Relaxed crystal structures

CdBiAs (C2/m), relaxed in r2SCAN+rVV10:
{"group": "C2/m", "cell": {"a": 5.986, "b": 5.913, "c": 8.845, "beta": 90.88}, "sites": [["Cd", "4i", 0.2513, 0, 0.0353], ["Bi", "4i", 0.216, 0, 0.6816], ["As", "4i", 0.25, 0, 0.3422]]}

HgBiAs (C2/m), relaxed in r2SCAN+rVV10:
{"group": "C2/m", "cell": {"a": 6.016, "b": 5.951, "c": 8.859, "beta": 90.97}, "sites": [["Hg", "4i", 0.2506, 0, 0.0207], ["Bi", "4i", 0.2217, 0, 0.6697], ["As", "4i", 0.2468, 0, 0.3379]]}

ZnBiSb (C2/m), relaxed in r2SCAN+rVV10:
{"group": "C2/m", "cell": {"a": 6.35, "b": 6.186, "c": 9.033, "beta": 94.09}, "sites": [["Zn", "4i", 0.209, 0, 0.0491], ["Bi", "4i", 0.1913, 0, 0.7451], ["Sb", "4i", 0.2756, 0, 0.3317]]}

CdBiSb (C2/m), relaxed in r2SCAN+rVV10:
{"group": "C2/m", "cell": {"a": 6.333, "b": 6.217, "c": 9.156, "beta": 91.63}, "sites": [["Cd", "4i", 0.2517, 0, 0.031], ["Bi", "4i", 0.1979, 0, 0.7009], ["Sb", "4i", 0.2673, 0, 0.3434]]}

MgBiSb (P4/nmm), relaxed in r2SCAN+rVV10:
{"group": "P4/nmm", "origin": 2, "cell": {"a": 4.233, "c": 9.794}, "sites": [["Mg", "2c", 0.25, 0.25, 0.0689], ["Bi", "2c", 0.25, 0.25, 0.758], ["Sb", "2c", 0.25, 0.25, 0.3562]]}

MgBiSb (I4/mmm), no spin, relaxed in r2SCAN+rVV10:
{"group": "I4/mmm", "cell": {"a": 4.458, "c": 18.252}, "sites": [["Mg", "2a", 0, 0, 0], ["Mg", "2b", 0, 0, 0.5], ["Sb", "4e", 0, 0, 0.1613], ["Bi", "4e", 0, 0, 0.3342]]}

ZnBiSb (I4/mmm), no spin, relaxed in r2SCAN+rVV10:
{"group": "I4/mmm", "cell": {"a": 4.438, "c": 17.519}, "sites": [["Zn", "2a", 0, 0, 0], ["Zn", "2b", 0, 0, 0.5], ["Sb", "4e", 0, 0, 0.1491], ["Bi", "4e", 0, 0, 0.3446]]}

HgBiAs (Aem2), relaxed in r2SCAN+rVV10:
{"group": "Aem2", "cell": {"a": 8.856, "b": 5.952, "c": 6.105}, "sites": [["Hg", "4c", 0.0198, 0.25, 0], ["Bi", "4c", 0.3328, 0.25, 0.4941], ["As", "4c", 0.3381, 0.25, 0.0454]]}

HgBiAs (Pmn21), relaxed in r2SCAN+rVV10:
{"group": "Pmn2_1", "cell": {"a": 4.139, "b": 8.829, "c": 4.44}, "sites": [["Hg", "2a", 0, 0.0206, 0], ["As", "2a", 0, 0.3379, 0.0773], ["Bi", "2a", 0, 0.6685, 0.9954]]}

ZnBiSb (C2/m), relaxed in r2SCAN:
{"group": "C2/m", "cell": {"a": 6.498, "b": 6.253, "c": 9.163, "beta": 93.85}, "sites": [["Zn", "4i", 0.2043, 0, 0.047], ["Bi", "4i", 0.1835, 0, 0.7468], ["Sb", "4i", 0.2727, 0, 0.3243]]}
